Relaxed surfaces of IrB (P-6m2)

Miller indices refer to the conventional cell with roughly a = 3.0 Å, c = 2.7 Å. A slab's termination, or an adsorbate's site, needn't be the most stable one. Unless it was free, the lattice is the bulk crystal's, which may come from another functional.

A (11-21) slab with C added as an adsorbate (B28CIr28), relaxed in r2SCAN with the first 30 atoms held:
57
Lattice="5.2543 6.1926 0 -5.2543 6.1926 0 0 0 23.5763" pbc="T T F"
B -0.847 6.099 6.675
B 4.407 6.099 6.675
Ir -2.552 7.158 6.838
Ir 2.703 7.158 6.838
Ir -0.174 4.155 6.876
Ir -0.174 10.348 6.876
B -4.333 6.059 6.983
B 0.922 6.059 6.983
B -1.836 2.908 7.075
B -1.836 9.1 7.075
Ir -0.033 1.558 7.914
Ir -2.765 4.617 7.863
Ir 2.489 4.617 7.863
Ir -0.033 7.751 7.914
B 0.813 3.507 8.546
B 0.813 9.7 8.546
B -1.814 6.558 8.646
B 3.44 6.558 8.646
Ir -0.082 5.39 9.309
Ir -2.719 8.477 9.287
Ir 2.535 8.477 9.287
Ir -0.082 11.583 9.309
B -1.872 4.228 9.817
B 3.382 4.228 9.817
B 0.797 1.107 9.859
B 0.797 7.299 9.859
Ir -0.124 2.967 10.515
Ir -0.124 9.159 10.515
Ir -2.751 6.074 10.561
Ir 2.503 6.074 10.561
B 0.782 4.833 11.239
B 3.412 7.939 11.235
B -1.846 7.953 11.217
B 0.729 10.992 11.272
Ir -0.087 0.527 11.816
Ir -2.77 3.66 11.778
Ir 2.563 3.667 11.764
Ir -0.13 6.754 11.755
B 0.795 2.473 12.436
B -1.839 5.518 12.458
B 0.796 8.574 12.489
B 3.45 5.538 12.552
Ir -0.159 4.385 13.061
Ir 2.579 7.482 13.143
Ir -2.718 7.526 13.165
Ir -0.034 10.546 13.278
B -4.389 6.13 14.051
Ir 0.015 1.891 14.237
B -1.812 2.92 14.2
Ir -0.094 7.897 14.23
B -1.744 9.181 14.178
B 1.664 9.195 14.224
Ir 2.509 4.874 14.254
Ir -2.642 5.037 14.296
B 1.7 2.979 14.449
B 0.671 5.768 14.688
C -0.801 5.832 14.762

A (11-21) slab with C added as an adsorbate (B28CIr28), relaxed in r2SCAN with the first 30 atoms held:
57
Lattice="5.2543 6.1926 0 -5.2543 6.1926 0 0 0 23.5763" pbc="T T F"
B -0.847 6.099 6.675
B 4.407 6.099 6.675
Ir -2.552 7.158 6.838
Ir 2.703 7.158 6.838
Ir -0.174 4.155 6.876
Ir -0.174 10.348 6.876
B -4.333 6.059 6.983
B 0.922 6.059 6.983
B -1.836 2.908 7.075
B -1.836 9.1 7.075
Ir -0.033 1.558 7.914
Ir -2.765 4.617 7.863
Ir 2.489 4.617 7.863
Ir -0.033 7.751 7.914
B 0.813 3.507 8.546
B 0.813 9.7 8.546
B -1.814 6.558 8.646
B 3.44 6.558 8.646
Ir -0.082 5.39 9.309
Ir -2.719 8.477 9.287
Ir 2.535 8.477 9.287
Ir -0.082 11.583 9.309
B -1.872 4.228 9.817
B 3.382 4.228 9.817
B 0.797 1.107 9.859
B 0.797 7.299 9.859
Ir -0.124 2.967 10.515
Ir -0.124 9.159 10.515
Ir -2.751 6.074 10.561
Ir 2.503 6.074 10.561
B 0.766 4.803 11.239
B 3.43 7.933 11.214
B -1.859 7.944 11.275
B 0.769 10.998 11.255
Ir -0.091 0.559 11.783
Ir -2.694 3.652 11.761
Ir 2.529 3.651 11.802
Ir -0.095 6.739 11.778
B 0.812 8.688 12.422
B 0.863 2.432 12.498
B -1.826 5.559 12.546
B 3.482 5.491 12.573
Ir 2.603 7.475 13.142
Ir -0.125 4.371 13.165
Ir -2.676 7.419 13.22
Ir -0.043 10.616 13.185
B -4.362 6.135 13.944
B 0.827 6.095 13.915
B -1.743 2.948 14.128
Ir -2.736 4.832 14.249
Ir 2.417 4.936 14.214
Ir 0.084 8.018 14.22
Ir 0.004 1.838 14.255
B 1.747 9.122 14.424
B -1.702 8.813 14.739
B 1.3 2.846 15.265
C 2.603 3.434 15.519
